Relaxed structures from a DFT study of these cases:
- bulk polar (Pca21) Hf0.5Zr0.5O2; ordered alloy, stress-free
- bulk fcc Rh; stress-free
- a shorted capacitor of polar (Pca21) Hf0.5Zr0.5O2 (111) between Rh(111) electrodes; 6 cation planes thick, ordered alloy, fcc Rh strained to fit the film, abrupt single-domain model

They can include metastable forms, forms that only their symmetry keeps from distorting, and reference structures, such as a clean host or a free molecule. Many lattices were held, and may come from another functional. Learned potentials proposed many of the starting structures, and made any amorphous part.

A periodic stack of film and electrode (12 Hf, 47 O, 35 Rh and 12 Zr atoms), relaxed in r2SCAN+rVV10 with its third lattice vector free:
106
Lattice="-3.4862 6.227 0 -7.2698 0 0 1.4459 -2.6185 28.9717" pbc="T T T"
Hf -8.91 3.212 0.153
O -3.483 1.974 0.535
O -6.899 2.932 0.961
O -8.971 5.372 0.972
O -0.583 0.351 1.719
O -4.572 3.705 1.985
O -3.28 -0.02 2.152
O -1.819 3.184 2.265
Hf -3.511 2.039 2.761
Zr -7.225 2.072 2.814
O -5.438 1.142 2.913
Zr -8.594 5.231 3.026
Hf -5.095 5.322 3.092
O -6.87 4.02 3.601
O -1.619 1.223 3.843
O -3.154 5.068 3.893
O -4.045 2.544 4.669
O -4.509 -0.368 4.981
O -5.279 5.345 5.231
O -8.867 3.305 5.651
Hf -6.96 4.193 5.79
Zr -3.447 4.246 5.833
Zr -1.377 1.201 5.944
Hf -5.082 1.269 6.046
O -6.868 0.112 6.374
O -5.212 3.341 6.742
O -3.186 1.054 6.857
O -7.563 4.699 7.639
O -8.03 1.802 7.902
O -2.997 4.295 7.97
O -5.306 1.258 8.174
O -1.657 -0.749 8.557
Hf -6.991 0.098 8.69
Zr -3.481 0.15 8.832
Zr -4.86 3.351 8.881
Hf -8.617 3.423 8.999
O -3.12 2.178 9.397
O -5.226 -0.733 9.737
O -6.665 3.199 9.792
O -7.586 0.605 10.543
O -4.216 3.977 10.775
O -3.001 0.141 10.947
O -8.787 3.392 11.126
O -5.145 1.358 11.533
Hf -3.204 2.209 11.605
Zr -6.973 2.257 11.745
Zr -4.845 -0.781 11.853
Hf -1.327 -0.704 11.978
O -6.555 4.274 12.388
O -1.472 1.39 12.674
O -6.651 -0.821 12.756
O -3.905 2.889 13.336
O -4.114 -0.113 13.741
O -6.559 2.24 13.873
O -1.498 -0.671 14.139
O -8.581 3.606 14.383
Hf -6.697 4.342 14.587
Zr -3.191 4.322 14.74
Zr -1.024 1.347 14.788
Hf -4.851 1.438 14.778
O -6.477 0.167 15.314
O -2.923 1.81 15.407
O -5.019 3.447 15.472
Rh -5.85 0.531 17.324
Rh -3.794 -1.216 17.359
Rh -3.156 1.47 17.41
Rh -7.843 2.383 17.422
Rh -1.164 -0.303 17.471
Rh -5.241 3.273 17.463
Rh -2.591 4.153 17.5
Rh -4.276 0.308 19.51
Rh -2.253 -1.485 19.579
Rh -6.878 -0.586 19.62
Rh -1.636 1.195 19.598
Rh -6.292 2.063 19.552
Rh -3.685 2.957 19.576
Rh -8.312 3.87 19.623
Rh -0.678 -1.755 21.744
Rh -2.714 0.028 21.749
Rh -4.749 1.798 21.728
Rh -5.342 -0.881 21.764
Rh -7.371 0.904 21.772
Rh -2.134 2.678 21.766
Rh -6.773 3.575 21.753
Rh -3.769 -1.151 23.864
Rh -1.139 -0.251 23.95
Rh -5.832 0.603 23.916
Rh -3.186 1.526 23.921
Rh -5.231 3.284 23.907
Rh 0.881 -2.061 23.964
Rh -7.849 2.414 23.959
Rh -2.219 -1.431 26.026
Rh -4.22 0.358 26.012
Rh -6.29 2.106 26.005
Rh -4.774 -2.255 26.117
Rh -6.886 -0.596 26.096
Rh -1.67 1.237 26.123
Rh -3.705 2.983 26.106
O -6.347 1.829 27.964
O 0.368 -1.046 28.138
O -4.159 -1.571 28.227
O -1.819 1.538 28.236
O -3.997 2.664 28.638
Zr -3.704 0.523 28.826
Hf -2.057 3.535 28.812
Zr -5.854 3.563 28.927
